Relaxed surfaces of MnPt3 (Pm-3m)

Miller indices refer to the conventional cell with roughly a = 3.9 Å. A slab's termination, or an adsorbate's site, needn't be the most stable one. Unless it was free, the lattice is the bulk crystal's, which may come from another functional.

A (111) slab (5 Mn and 15 Pt atoms, net moment 24.1 μB), relaxed in r2SCAN:
20
Lattice="5.528 0 0 2.764 4.7874 0 0 0 23.3071" pbc="T T F"
Mn 5.528 3.192 7.101
Pt 1.394 0.805 7.165
Pt 4.134 0.805 7.165
Pt 2.764 3.177 7.165
Mn 2.764 1.596 9.367
Pt 5.528 1.598 9.42
Pt 4.147 3.989 9.42
Pt 6.908 3.989 9.42
Mn 0 0 11.654
Pt 2.764 0 11.654
Pt 1.382 2.394 11.654
Pt 4.146 2.394 11.654
Pt 1.383 0.799 13.887
Pt 4.144 0.799 13.887
Pt 2.764 3.19 13.887
Mn 5.528 3.192 13.94
Pt 5.528 1.61 16.142
Pt 4.158 3.982 16.142
Pt 6.898 3.982 16.142
Mn 2.764 1.596 16.206

A (221) slab (8 Mn and 24 Pt atoms, net moment 39.1 μB), relaxed in r2SCAN with the first 12 atoms held:
32
Lattice="5.528 0 0 2.764 8.292 0 0 0 24.0522" pbc="T T F"
Pt 1.382 4.146 10.397
Pt 4.146 4.146 10.397
Pt 2.764 1.843 11.049
Mn 5.528 1.843 11.049
Pt 4.146 7.831 11.7
Pt 6.91 7.831 11.7
Pt 2.764 5.528 12.352
Mn 5.528 5.528 12.352
Pt 1.382 3.225 13.003
Pt 4.146 3.225 13.003
Mn 2.764 0.921 13.655
Pt 5.528 0.921 13.655
Mn 5.528 7.33 7.233
Pt 2.764 7.291 7.302
Pt 4.139 5.049 7.821
Pt 6.917 5.049 7.821
Mn 2.764 2.756 8.385
Pt 5.528 2.778 8.43
Pt 1.386 0.539 9.016
Pt 4.142 0.539 9.016
Mn 2.764 6.456 9.759
Pt 5.528 6.487 9.771
Pt 4.148 6.885 14.265
Pt 6.908 6.885 14.265
Pt 5.528 4.539 15.012
Mn 2.764 4.569 15.04
Pt 1.397 2.266 15.613
Pt 4.131 2.266 15.613
Pt 2.764 0.065 16.225
Mn 5.528 0.034 16.286
Pt 4.125 6.092 16.801
Pt 6.931 6.092 16.801
